Relaxed structures from a DFT study of one Na atom on free-standing monolayer h-BN with a four-atom hole (one B and its three neighbours)

They can include metastable forms and reference structures, such as a clean host or a free molecule. Learned potentials proposed many of the starting structures, and made any amorphous part.

A slab (B35N33Na, net moment 1 μB), relaxed in r2SCAN+rVV10:
69
Lattice="14.9964 0 0 -7.4982 12.9873 0 0 0 14" pbc="T T F"
N -1.209 3.596 6.34
N 1.206 3.596 6.341
B -2.456 4.297 6.346
B 2.453 4.297 6.348
B -0.001 4.36 6.321
N -2.495 5.761 6.327
N -0.001 5.799 6.304
N 2.493 5.761 6.331
B -3.745 6.488 6.341
B -1.252 6.499 6.307
B 1.25 6.499 6.31
B 3.742 6.488 6.346
N -3.762 7.945 6.332
N -1.255 7.945 6.302
N 1.253 7.945 6.305
N 3.76 7.945 6.337
B -2.504 8.658 6.314
B -0.001 8.663 6.303
B 2.501 8.658 6.319
N -5.012 10.139 6.348
N -2.498 10.101 6.32
N -0.001 10.11 6.313
N 2.496 10.101 6.325
B -3.736 10.817 6.335
B -1.251 10.83 6.323
B 1.248 10.83 6.325
B 3.734 10.817 6.34
N -3.785 12.25 6.349
N -1.263 12.272 6.345
N 1.261 12.272 6.347
B 7.497 0 6.357
N 2.258 1.298 6.392
N 12.737 1.297 6.392
N 4.922 1.426 6.383
N 7.497 1.443 6.381
N 10.072 1.426 6.383
B -0.935 2.137 6.369
B 0.933 2.138 6.37
B 3.602 2.085 6.385
B 6.211 2.15 6.386
B 8.783 2.15 6.386
B 11.392 2.085 6.385
N 3.693 3.55 6.379
N 6.231 3.595 6.394
N 8.763 3.595 6.393
N 11.301 3.55 6.377
B 4.962 4.297 6.382
B 7.497 4.32 6.392
B 10.033 4.297 6.38
N 4.995 5.766 6.373
N 7.497 5.78 6.391
N 9.999 5.766 6.37
B 6.25 6.514 6.382
B 8.744 6.514 6.38
N 6.269 7.994 6.382
N 8.726 7.994 6.379
B -5.01 8.686 6.35
B 5.007 8.686 6.355
B 7.497 8.786 6.389
N 5.009 10.139 6.352
N 7.497 10.349 6.403
B -6.155 11.022 6.378
B 6.153 11.022 6.38
N 3.782 12.25 6.351
B -5.123 12.818 6.37
B 5.121 12.818 6.371
B -2.536 12.979 6.357
B 2.533 12.979 6.358
Na 0 0.103 7.698
